Relaxed crystal structures

LaPdZn11 (C2/m), relaxed in r2SCAN:
{"group": "C2/m", "cell": {"a": 5.065, "b": 12.792, "c": 6.851, "beta": 111.6}, "sites": [["La", "2a", 0, 0, 0], ["Pd", "2c", 0, 0, 0.5], ["Zn", "2d", 0, 0.5, 0.5], ["Zn", "4e", 0.25, 0.25, 0], ["Zn", "8j", 0.1121, 0.386, 0.2274], ["Zn", "8j", 0.1698, 0.1773, 0.3582]]}

LaPd2Si2 (I4/mmm), relaxed in r2SCAN:
{"group": "I4/mmm", "cell": {"a": 4.289, "c": 9.941}, "sites": [["La", "2a", 0, 0, 0], ["Pd", "4d", 0, 0.5, 0.25], ["Si", "4e", 0, 0, 0.3789]]}

PrPdZn (P-62m), relaxed in r2SCAN:
{"group": "P-62m", "cell": {"a": 7.441, "c": 3.982}, "sites": [["Pr", "3f", 0.4102, 0, 0], ["Pd", "1a", 0, 0, 0], ["Pd", "2d", "1/3", "2/3", 0.5], ["Zn", "3g", 0.7619, 0, 0.5]]}

CaZn4 (I4/mmm), relaxed in r2SCAN:
{"group": "I4/mmm", "cell": {"a": 4.138, "c": 10.802}, "sites": [["Ca", "2a", 0, 0, 0], ["Zn", "4d", 0, 0.5, 0.25], ["Zn", "4e", 0, 0, 0.3854]]}

SrZn4 (Cmcm), no spin, relaxed in r2SCAN:
{"group": "Cmcm", "cell": {"a": 6.232, "b": 10.418, "c": 6.171}, "sites": [["Sr", "4c", 0, 0.2405, 0.25], ["Zn", "4c", 0, 0.6416, 0.25], ["Zn", "4c", 0, 0.889, 0.25], ["Zn", "8e", 0.2755, 0, 0]]}

SrZn4 (Cmcm), relaxed in r2SCAN:
{"group": "Cmcm", "cell": {"a": 6.24, "b": 10.418, "c": 6.157}, "sites": [["Sr", "4c", 0, 0.239, 0.25], ["Zn", "4c", 0, 0.6436, 0.25], ["Zn", "4c", 0, 0.8911, 0.25], ["Zn", "8e", 0.2786, 0, 0]]}
